Relaxed structures: amorphous Ta51Hf28Si21 oxide

A learned potential made each cell by melting and quenching, and DFT then relaxed it at 0 K.

A cell of the glass, with its volume free (Hf9O70Si6Ta16), relaxed in r2SCAN+rVV10:
101
Lattice="10.9381 0 0 0 10.9381 0 0 0 10.9381" pbc="T T T"
O 9.978 0.993 0.071
O 3.416 0.318 0.196
Ta 3.857 2.309 0.159
O 5.301 3.516 0.208
Ta 3.416 7.339 0.632
O 7.341 2.037 0.733
O 10.255 9.41 0.785
Ta 8.88 10.634 0.984
O 5.652 7.457 1.086
Ta 5.864 5.447 1.203
O 1.655 8.178 1.372
O 3.725 5.508 1.547
O 10.515 5.897 1.53
Hf 9.277 7.36 1.462
O 7.727 9.019 1.522
O 5.309 10.099 1.618
Si 3.888 10.859 1.711
O 9.579 2.978 1.924
O 7.688 6.191 1.899
O 4.139 1.538 2.105
O 6.623 4.015 2.401
O 1.557 4.256 2.445
O 3.751 8.074 2.501
Ta 7.87 2.475 2.562
O 2.666 10.329 2.559
O 8.431 0.53 2.773
Hf 10.541 4.457 2.891
Si 2.904 4.958 2.903
O 10.366 8.29 3.029
Hf 5.754 8.09 3.061
O 5.613 6.032 3.176
O 3.998 3.855 3.437
Ta 1.676 8.84 3.353
O 6.328 1.652 3.831
Ta 7.388 5.359 3.924
O 9.336 5.972 3.944
O 2.566 6.273 3.853
O 8.443 3.67 4
O 5.87 9.798 4.128
Ta 4.258 2.144 4.168
O 7.48 7.427 4.243
O 2.376 2.045 4.316
O 1.011 10.269 4.329
Hf 7.342 0.047 4.73
Ta 9.394 7.876 4.682
O 0.227 4.133 4.772
O 2.857 8.579 4.854
O 8.776 9.627 4.875
O 3.804 0.233 5.136
O 0.48 7.652 5.07
O 4.912 7.657 5.143
Si 3.394 6.875 5.204
Hf 1.69 0.77 5.634
O 6.599 4.911 5.567
O 3.938 5.341 5.577
Ta 4.593 9.545 5.764
O 4.822 2.756 5.858
O 10.696 0.734 6.128
Si 0.174 3.797 6.301
O 8.038 1.056 6.387
O 6.199 10.362 6.509
O 2.492 6.975 6.63
O 9.526 7.317 6.566
O 1.42 2.795 6.682
O 9.735 3.09 6.81
Ta 5.05 4.479 6.76
Ta 0.654 6.956 6.834
Si 9.525 1.49 6.875
O 0.358 5.147 7.206
O 3.792 9.349 7.41
O 2.478 0.778 7.622
O 5.195 6.341 7.574
O 3.474 3.961 7.923
O 8.452 9.336 7.983
O 8.048 6.051 8.207
Hf 7.243 10.928 8.24
O 0.109 7.87 8.413
O 9.369 1.007 8.462
Ta 2.344 2.583 8.454
O 6.193 4.18 8.482
Ta 8.941 7.648 8.536
O 6.752 1.794 8.931
Ta 6.247 6.101 9.055
Hf 3.46 10.417 9.102
O 0.544 2.36 9.17
O 5.576 10.309 9.22
O 3.968 1.664 9.283
O 7.049 7.825 9.619
O 1.647 9.813 9.623
Si 10.039 1.921 9.692
O 9.024 3.188 9.841
Ta 7.147 3.16 10.077
O 2.101 6.91 10.281
O 4.836 6.04 10.396
O 9.625 7.462 10.357
Hf 0.713 8.343 10.436
O 7.768 10.501 10.388
O 2.447 3.251 10.512
O 4.097 8.774 10.487
O 7.184 5.096 10.675
Hf 6.163 9.205 10.875

A cell of the glass, with its volume free (Hf8O70Si7Ta16), relaxed in r2SCAN+rVV10:
101
Lattice="11.1624 0 0 0 11.1624 0 0 0 11.1624" pbc="T T T"
O 2.593 4.882 0.033
O 7.287 10.141 0.02
O 9.567 8.578 0.14
O 4.619 7.001 0.187
Ta 2.705 7.036 0.268
Hf 0.225 1.783 0.378
O 9.245 5.838 0.382
O 5.135 0.318 0.46
O 7.005 2.448 0.469
O 7.241 7.634 0.601
O 9.817 2.85 0.657
Ta 5.269 2.189 0.844
O 2.085 2.499 0.777
Hf 8.246 4.028 0.772
O 6.399 5.099 1.094
O 0.919 6.923 1.097
O 2.866 8.716 1.181
Ta 5.875 6.764 1.602
Ta 8.946 7.493 1.562
Hf 6.679 10.767 1.911
O 8.469 0.495 2.025
Ta 2.566 3.97 1.972
O 4.439 3.395 2.131
O 0.712 4.534 2.119
O 3.243 5.903 2.127
O 5.304 9.053 2.068
O 0.017 0.915 2.273
Si 0.483 6.123 2.403
Si 3.715 9.268 2.455
O 9.398 8.982 2.648
O 5.682 1.331 2.679
O 8.235 4.307 2.803
O 10.122 6.433 2.836
O 3.31 10.779 2.847
O 7.489 7.106 2.924
Si 9.682 0.841 3.01
O 2.671 2.133 3.495
O 0.711 9.605 3.524
O 5.275 6.454 3.64
Hf 1.64 0.156 3.842
O 9.444 2.221 3.805
O 1.194 6.643 3.836
O 3.375 8.312 3.757
O 6.88 10.339 3.842
O 2.521 4.489 3.944
Si 10.312 9.449 3.906
Ta 4.589 2.156 4.145
Ta 3.271 6.447 4.068
O 9.805 10.949 4.246
Ta 9.071 3.922 4.409
O 5.418 3.647 4.779
O 10.94 4.407 4.818
O 0.658 1.669 4.881
Ta 6.955 6.771 4.851
O 8.701 5.924 5.048
O 10.121 8.444 5.134
Ta 1.511 3.216 5.223
Hf 10.691 6.572 5.18
O 5.303 0.839 5.256
O 7.052 8.434 5.592
Ta 6.39 10.351 5.607
O 2.362 10.921 5.667
O 3.518 5.939 5.817
O 3.321 2.884 5.894
O 8.036 3.482 5.894
O 6.126 5.796 6.18
O 4.784 9.632 6.236
Hf 4.624 4.414 6.606
O 7.671 0.017 6.737
O 0.367 6.7 6.858
O 0.861 3.27 7.031
O 2.52 8.193 7.026
Ta 3.077 9.922 7.112
O 9.181 5.211 7.702
Ta 7.884 3.8 7.829
O 6.042 3.755 7.887
O 11.14 0.912 7.991
O 8.643 2.123 8.094
Si 7.902 0.693 8.202
Si 0.901 2.208 8.261
Hf 0.926 7.887 8.334
O 1.406 10.016 8.327
O 3.402 4.523 8.365
O 2.477 1.908 8.626
O 3.99 10.375 8.736
O 6.467 0.89 8.925
O 10.431 9.213 8.876
O 6.808 9.283 8.869
Si 0.032 10.714 8.94
O 8.453 7.407 9.137
O 8.931 11.001 9.122
O 0.011 6.377 9.443
Ta 9.417 5.908 9.503
O 0.65 3.034 9.699
Ta 2.802 3.505 9.745
O 2.34 7.553 9.725
O 8.196 4.283 9.793
Hf 5.607 10.543 9.796
Ta 8.464 9.236 9.851
O 0.184 0.146 10.445
O 4.408 2.817 10.436

A cell of the glass, with its volume free (Hf9O70Si6Ta16), relaxed in r2SCAN+rVV10:
101
Lattice="10.9129 0 0 0 10.9129 0 0 0 10.9129" pbc="T T T"
O 4.217 4.07 0.055
O 9.968 6.973 0.154
O 3.619 7.256 0.197
O 8.67 4.365 0.319
O 5.062 0.905 0.571
O 0.298 1.027 0.685
O 6.627 2.865 0.711
O 1.084 8.299 0.823
Ta 3.894 8.868 0.913
O 7.521 8.186 0.985
O 7.719 0.11 1.101
O 2.648 2.456 1.101
O 1.945 5.084 1.176
Hf 4.601 2.576 1.501
Si 10.724 7.492 1.475
O 7.424 5.894 1.978
O 9.054 2.124 2.153
Hf 7.815 3.884 2.156
O 5.238 8.286 2.276
O 9.749 8.448 2.333
Si 8.391 0.631 2.439
Ta 0.138 1.553 2.415
O 0.49 3.318 2.541
O 0.128 6.336 2.517
O 3.131 9.596 2.768
Ta 6.84 7.587 2.872
O 9.749 0.016 3.146
O 5.986 3.216 3.118
O 4.268 1.211 3.241
Hf 1.457 5.074 3.175
O 1.62 0.804 3.347
Si 3.068 0.153 3.561
O 7.294 0.846 3.57
O 8.867 4.242 3.74
O 2.629 6.763 3.785
O 7.772 8.921 3.827
O 3.152 3.957 3.89
O 0.782 8.797 3.89
Ta 9.739 8.975 4.185
O 6.081 6.742 4.408
Ta 5.98 1.819 4.493
Ta 2.435 8.406 4.535
O 0.42 4.587 4.818
Si 9.853 4.001 4.988
O 3.09 10.396 5.076
O 5.654 10.895 5.185
O 9.865 2.342 5.311
O 9.546 7.471 5.262
Ta 3.281 3.833 5.719
O 4.275 8.184 5.682
O 4.634 2.323 5.807
O 7.157 2.481 5.848
O 10.497 9.997 5.757
O 5.151 4.733 6.121
O 1.992 2.48 6.269
O 9.129 4.662 6.268
O 2.624 5.479 6.28
Ta 5.471 6.59 6.29
O 1.647 8.354 6.401
Ta 4.74 9.953 6.403
O 7.904 0.142 6.555
Ta 8.928 1.76 6.858
O 7.147 6.755 6.943
Hf 9.237 6.438 7.063
O 6.207 9.281 7.352
Ta 0.335 9.532 7.413
Hf 5.937 3.169 7.581
O 3.941 0.174 7.681
O 0.18 6.169 7.663
O 1.263 0.231 7.775
Ta 2.718 1.651 7.811
O 9.572 8.535 7.774
Hf 2.039 6.556 7.871
O 4.303 6.784 7.945
O 8.011 2.994 8.048
O 3.824 3.19 7.954
Ta 8.015 9.76 8.035
O 9.674 0.176 8.054
O 10.379 2.534 8.088
O 5.993 4.703 8.768
O 1.573 8.316 8.911
O 5.943 1.792 9.018
O 8.779 5.486 8.971
O 2.532 5.252 9.352
O 7.665 8.204 9.365
O 1.897 2.013 9.472
Ta 9.364 3.668 9.471
O 7.486 10.702 9.483
Hf 10.879 1.1 9.593
Hf 4.597 5.669 9.725
O 0.088 9.981 9.789
O 8.936 1.925 10.211
O 0.205 3.727 10.233
Si 1.332 9.098 10.339
O 6.102 6.745 10.53
Ta 6.746 1.21 10.634
Si 6.598 8.338 10.575
O 5.354 9.335 10.656
Ta 2.127 3.841 10.801
Hf 8.205 6.284 10.794
O 2.673 9.929 10.756

A cell of the glass, with its volume free (Hf9O72Si7Ta16), relaxed in r2SCAN+rVV10:
104
Lattice="11.114 0 0 0 11.114 0 0 0 11.114" pbc="T T T"
O 10.111 2.276 0.249
O 6.062 7.013 0.173
O 4.022 8.55 0.16
Si 3.245 9.98 0.156
Ta 10.74 5.987 0.329
O 7.429 3.099 0.554
O 9.166 4.952 0.698
O 1.417 2.588 0.773
O 4.732 4.301 1.009
Ta 7.229 10.546 1.095
O 10.086 7.484 1.248
Ta 3.117 5.332 1.347
Ta 5.378 2.51 1.432
O 1.071 5.619 1.432
Ta 10.514 9.38 1.575
O 3.587 10.653 1.599
O 6.247 0.792 1.892
O 6.95 5.57 1.947
O 4.024 6.764 1.96
O 1.204 8.743 2.039
O 11.083 0.145 2.083
Ta 0.201 1.974 2.1
O 8.696 9.967 2.068
O 5.738 9.294 2.299
O 3.835 2.108 2.359
Ta 5.986 7.207 2.351
O 9.809 2.852 2.812
Hf 8.335 4.204 2.797
Si 4.355 10.021 2.889
O 2.833 4.41 3.025
O 6.322 3.253 3.103
O 7.658 7.827 3.052
O 1.492 2.205 3.526
Si 2.975 2.892 3.506
O 9.38 5.796 3.453
O 3.496 8.775 3.507
O 10.496 8.611 3.748
Ta 1.706 8.317 3.791
O 5.439 6.761 4.028
O 4.485 11.028 4.127
Ta 8.985 7.387 4.313
O 1.605 6.588 4.588
O 4.028 2.8 4.763
O 7.848 4.184 4.758
Ta 6.141 3.534 5.11
O 1.428 9.517 5.144
O 0.032 4.55 5.284
O 8.686 9.251 5.458
O 6.241 1.71 5.737
Si 0.56 6.057 5.718
O 7.759 6.776 5.739
Hf 4.297 0.98 5.764
O 10.462 7.145 5.767
O 5.073 4.966 5.89
Hf 10.663 9.521 5.914
Hf 5.438 7.138 5.956
O 2.392 1.284 6.244
O 6.155 9.019 6.192
O 10.889 0.326 6.336
O 9.146 2.413 6.338
O 3.715 7.935 6.421
Si 7.612 9.479 6.701
Ta 10.289 3.736 6.759
O 6.773 3.651 7.11
O 1.035 5.838 7.249
O 7.827 10.963 7.221
Ta 1.103 0.847 7.537
O 9.363 5.139 7.524
O 4.399 11.038 7.48
Hf 7.595 1.777 7.594
O 4.346 2.694 7.688
O 6.193 6.248 7.718
O 10.673 8.983 7.747
O 0.433 2.836 7.829
Ta 8.048 6.547 7.789
Ta 5.082 4.43 7.941
O 8.075 8.407 7.884
Hf 3.657 9.153 7.943
O 1.878 10.279 8.03
O 3.439 5.357 8.203
O 6.199 1.331 8.918
O 2.229 7.94 8.878
O 5.143 8.266 8.934
Ta 1.822 6.06 9.038
Ta 4.342 1.255 9.135
O 2.416 1.829 9.197
O 8.644 2.545 9.228
O 0.106 0.675 9.254
Hf 0.519 9.266 9.443
O 5.885 4.444 9.628
O 8.178 6.219 9.646
O 0.531 4.669 9.911
O 3.969 10.628 9.94
Hf 0.653 2.512 10.014
O 0.239 7.162 10.002
Si 5.429 8.311 10.495
O 2.862 5.76 10.629
Si 8.568 2.168 10.799
O 6.537 9.469 10.835
O 4.687 1.914 10.892
O 10.235 9.618 10.895
O 1.709 9.965 10.928
Hf 7.138 5.213 10.998
O 8.098 0.637 11.074

A cell of the glass, with its volume free (Hf9O72Si7Ta16), relaxed in r2SCAN+rVV10:
104
Lattice="11.3775 0 0 0 11.3775 0 0 0 11.3775" pbc="T T T"
Ta 6.78 5.172 0.044
O 10.823 6.014 0.011
Si 2.595 8.216 0.204
O 3.487 9.529 0.249
O 1.029 2.095 0.272
O 4.328 0.537 0.393
O 9.578 2.08 0.596
O 8.619 9.622 0.712
O 6.025 9.68 0.687
O 6.337 3.335 0.886
O 2.119 4.783 0.937
O 6.553 6.898 0.893
O 3.691 2.737 1.121
O 6.818 0.836 1.248
O 8.269 4.919 1.35
O 10.991 3.94 1.362
Ta 7.268 8.516 1.59
O 10.089 0.049 1.724
Ta 9.874 5.792 1.69
O 2.262 7.787 1.702
Ta 5.439 1.933 1.785
Ta 10.984 1.877 1.825
O 8.935 7.401 1.875
Si 2.716 3.736 2.026
O 1.748 2.62 2.767
O 0.204 9.089 3.046
O 2.894 10.362 2.969
O 3.538 4.628 3.087
O 0.483 0.469 3.198
O 6.2 8.655 3.186
O 8.358 9.769 3.188
O 10.021 2.452 3.332
O 10.797 5.788 3.303
Ta 10.249 10.49 3.306
O 4.41 1.293 3.436
O 6.461 2.557 3.39
Ta 2.055 8.751 3.381
Hf 2.392 0.824 3.712
O 2.867 7.148 4.106
Si 7.056 9.609 4.197
Si 2.953 5.547 4.335
O 9.621 0.268 4.625
O 6.337 10.996 4.609
O 1.48 4.958 4.665
Ta 5.97 1.509 4.846
Ta 9.52 2.173 5.165
Ta 11.055 5.508 5.225
O 1.858 9.46 5.206
O 9.736 4.05 5.3
O 9.377 6.636 5.325
O 7.542 8.691 5.423
O 10.184 9.193 5.36
O 4.099 5.309 5.454
O 2.449 1.026 5.624
O 7.66 1.896 5.62
Si 9.025 8.116 5.818
O 0.472 7.023 6.014
O 5.066 2.527 6.205
O 10.964 1.806 6.311
Hf 0.504 8.917 6.441
Hf 5.246 4.711 6.87
O 0.263 4.568 7.015
O 6.893 5.813 7.176
O 8.933 8.182 7.431
O 5.948 0.03 7.535
Hf 2.232 0.518 7.493
O 3.541 10.372 7.559
O 5.624 8.67 7.745
O 0.642 10.635 7.672
O 9.176 3.035 7.802
Ta 11.118 3.034 7.85
O 6.373 3.462 8.079
Si 5.023 10.114 8.118
Ta 5.553 1.729 8.315
O 4.052 5.268 8.341
Hf 7.222 7.657 8.298
O 1.21 1.978 8.426
O 0.816 8.242 8.365
Hf 8.149 4.592 8.478
O 3.716 1.615 8.689
O 9.634 5.914 8.666
Hf 11.088 6.918 9.489
O 7.596 9.044 9.629
Ta 0.638 9.954 9.558
O 10.913 3.559 9.738
O 5.054 10.4 9.715
O 1.329 5.666 9.849
O 7.126 6.155 9.766
O 10.251 8.71 9.875
O 2.046 11.227 9.909
O 8.211 0.437 10
O 6.016 1.766 10.04
Ta 3.332 5.322 10.055
O 2.507 3.549 10.161
O 10.696 11.087 10.179
O 7.893 3.855 10.331
Ta 8.93 10.12 10.373
Hf 2.766 1.605 10.696
O 3.372 7.113 10.681
O 1.197 8.611 10.862
O 4.917 4.94 10.999
Ta 0.622 4.18 11.113
Hf 7.801 1.954 11.206
Si 4.792 10.38 11.303
